Relaxed crystal structures

Ag15InAl16Se24S8 (P1), relaxed in r2SCANh:
{"group": "P1", "cell": {"a": 10.682, "b": 12.088, "c": 11.821, "alpha": 90.72, "beta": 89.92, "gamma": 90.36}, "sites": [["In", "1a", 0.5763, 0.232, 0.59], ["Ag", "1a", 0.1119, 0.003, 0.3616], ["Ag", "1a", 0.1154, 0.0005, 0.8641], ["Ag", "1a", 0.1174, 0.4992, 0.3595], ["Ag", "1a", 0.1158, 0.4984, 0.8577], ["Ag", "1a", 0.8873, -0.0028, 0.1397], ["Ag", "1a", 0.8876, -0.0053, 0.6512], ["Ag", "1a", 0.8866, 0.4933, 0.1425], ["Ag", "1a", 0.877, 0.4921, 0.6377], ["Ag", "1a", 0.6158, 0.2501, 0.1108], ["Ag", "1a", 0.6267, 0.7439, 0.1041], ["Ag", "1a", 0.6163, 0.7502, 0.6097], ["Ag", "1a", 0.3817, 0.2472, 0.3885], ["Ag", "1a", 0.3821, 0.2517, 0.8866], ["Ag", "1a", 0.3845, 0.75, 0.3869], ["Ag", "1a", 0.382, 0.7495, 0.8883], ["Al", "1a", 0.1262, 0.2462, 0.1238], ["Al", "1a", 0.1248, 0.2453, 0.6272], ["Al", "1a", 0.1239, 0.7443, 0.1274], ["Al", "1a", 0.1166, 0.7457, 0.6271], ["Al", "1a", 0.8805, 0.2455, 0.3708], ["Al", "1a", 0.8747, 0.2437, 0.8733], ["Al", "1a", 0.8791, 0.7461, 0.3727], ["Al", "1a", 0.8783, 0.7406, 0.8735], ["Al", "1a", 0.6231, 0.5066, 0.3698], ["Al", "1a", 0.6231, 0.4923, 0.8744], ["Al", "1a", 0.629, 0.992, 0.3759], ["Al", "1a", 0.6244, 0.9855, 0.8888], ["Al", "1a", 0.3771, 0.4969, 0.1207], ["Al", "1a", 0.3724, 0.5059, 0.6201], ["Al", "1a", 0.3774, 0.9939, 0.1273], ["Al", "1a", 0.3749, 0.9893, 0.6269], ["Se", "1a", 0.002, 0.3538, 0.9979], ["Se", "1a", 0.0038, 0.3537, 0.4998], ["Se", "1a", 0.0019, 0.8514, 0], ["Se", "1a", 0.9992, 0.8566, 0.5013], ["Se", "1a", 0.5046, 0.1033, 0.2532], ["Se", "1a", 0.4909, 0.0862, 0.7701], ["Se", "1a", 0.502, 0.612, 0.2415], ["Se", "1a", 0.5024, 0.6058, 0.7507], ["Se", "1a", 0.2579, 0.3688, 0.2308], ["Se", "1a", 0.2602, 0.3702, 0.7286], ["Se", "1a", 0.2525, 0.8693, 0.2354], ["Se", "1a", 0.2506, 0.8648, 0.7349], ["Se", "1a", 0.7428, 0.3672, 0.2711], ["Se", "1a", 0.7382, 0.359, 0.7646], ["Se", "1a", 0.7474, 0.8637, 0.2649], ["Se", "1a", 0.745, 0.8631, 0.7727], ["Se", "1a", 0.7779, 0.1047, 0.476], ["Se", "1a", 0.7569, 0.1161, 0.9858], ["Se", "1a", 0.7583, 0.6197, 0.4823], ["Se", "1a", 0.7621, 0.6094, 0.9805], ["Se", "1a", 0.2495, 0.1166, 0.019], ["Se", "1a", 0.2464, 0.1148, 0.5213], ["Se", "1a", 0.2437, 0.6167, 0.0164], ["Se", "1a", 0.2397, 0.624, 0.516], ["S", "1a", 0.0032, 0.1525, 0.2462], ["S", "1a", 0.0028, 0.1513, 0.7519], ["S", "1a", 0.0011, 0.6492, 0.2497], ["S", "1a", 0.9964, 0.6456, 0.747], ["S", "1a", 0.5009, 0.3997, 0.9993], ["S", "1a", 0.4801, 0.4264, 0.4792], ["S", "1a", 0.5006, 0.8923, 0.0098], ["S", "1a", 0.5029, 0.901, 0.5011]]}

Ag15InAl16Se24S8 (P1), relaxed in HSEsol:
{"group": "P1", "cell": {"a": 10.727, "b": 11.892, "c": 11.681, "alpha": 90.73, "beta": 89.87, "gamma": 90.35}, "sites": [["In", "1a", 0.572, 0.225, 0.5855], ["Ag", "1a", 0.1139, 0.0039, 0.3635], ["Ag", "1a", 0.1167, 0.0002, 0.8654], ["Ag", "1a", 0.1189, 0.4997, 0.3613], ["Ag", "1a", 0.1168, 0.499, 0.8595], ["Ag", "1a", 0.8859, -0.0024, 0.1372], ["Ag", "1a", 0.8869, -0.0054, 0.6495], ["Ag", "1a", 0.8853, 0.4941, 0.1399], ["Ag", "1a", 0.8736, 0.4906, 0.6369], ["Ag", "1a", 0.6174, 0.2503, 0.1126], ["Ag", "1a", 0.6286, 0.7421, 0.1067], ["Ag", "1a", 0.6175, 0.7506, 0.6118], ["Ag", "1a", 0.3803, 0.2478, 0.3859], ["Ag", "1a", 0.3802, 0.254, 0.885], ["Ag", "1a", 0.3835, 0.7523, 0.3853], ["Ag", "1a", 0.3801, 0.7503, 0.8869], ["Al", "1a", 0.1254, 0.2454, 0.1228], ["Al", "1a", 0.1241, 0.2449, 0.6272], ["Al", "1a", 0.1236, 0.7436, 0.1276], ["Al", "1a", 0.1168, 0.7444, 0.627], ["Al", "1a", 0.8815, 0.2455, 0.3699], ["Al", "1a", 0.8734, 0.2432, 0.8717], ["Al", "1a", 0.8796, 0.7456, 0.3727], ["Al", "1a", 0.8788, 0.7395, 0.8727], ["Al", "1a", 0.6237, 0.5065, 0.37], ["Al", "1a", 0.6225, 0.4906, 0.8731], ["Al", "1a", 0.6289, 0.9917, 0.3754], ["Al", "1a", 0.6243, 0.9838, 0.8902], ["Al", "1a", 0.3773, 0.4961, 0.1208], ["Al", "1a", 0.3731, 0.5057, 0.6201], ["Al", "1a", 0.3777, 0.9933, 0.1263], ["Al", "1a", 0.3756, 0.9895, 0.6271], ["Se", "1a", 0.0009, 0.355, 0.9968], ["Se", "1a", 0.0036, 0.3556, 0.4996], ["Se", "1a", 0.0018, 0.8523, -0.0003], ["Se", "1a", 1.0001, 0.858, 0.5011], ["Se", "1a", 0.5044, 0.1047, 0.2526], ["Se", "1a", 0.4894, 0.0864, 0.7734], ["Se", "1a", 0.501, 0.6131, 0.2426], ["Se", "1a", 0.5019, 0.6077, 0.7511], ["Se", "1a", 0.2561, 0.3687, 0.2322], ["Se", "1a", 0.2586, 0.3708, 0.7302], ["Se", "1a", 0.2513, 0.8699, 0.2368], ["Se", "1a", 0.2498, 0.8648, 0.7362], ["Se", "1a", 0.7445, 0.3678, 0.2688], ["Se", "1a", 0.7351, 0.3558, 0.7598], ["Se", "1a", 0.7489, 0.8638, 0.2627], ["Se", "1a", 0.7463, 0.8634, 0.7709], ["Se", "1a", 0.7783, 0.1043, 0.4768], ["Se", "1a", 0.7558, 0.1162, 0.9876], ["Se", "1a", 0.7576, 0.6201, 0.4846], ["Se", "1a", 0.7609, 0.6084, 0.9808], ["Se", "1a", 0.2506, 0.1169, 0.0162], ["Se", "1a", 0.2479, 0.1156, 0.5195], ["Se", "1a", 0.2448, 0.6168, 0.0147], ["Se", "1a", 0.2421, 0.6245, 0.5134], ["S", "1a", 0.0034, 0.1492, 0.2457], ["S", "1a", 0.003, 0.1482, 0.7521], ["S", "1a", 0.0011, 0.6459, 0.2499], ["S", "1a", 0.9961, 0.6415, 0.7461], ["S", "1a", 0.5016, 0.3967, 0.9999], ["S", "1a", 0.4826, 0.4232, 0.4804], ["S", "1a", 0.501, 0.8877, 0.0106], ["S", "1a", 0.5036, 0.8987, 0.5013]]}
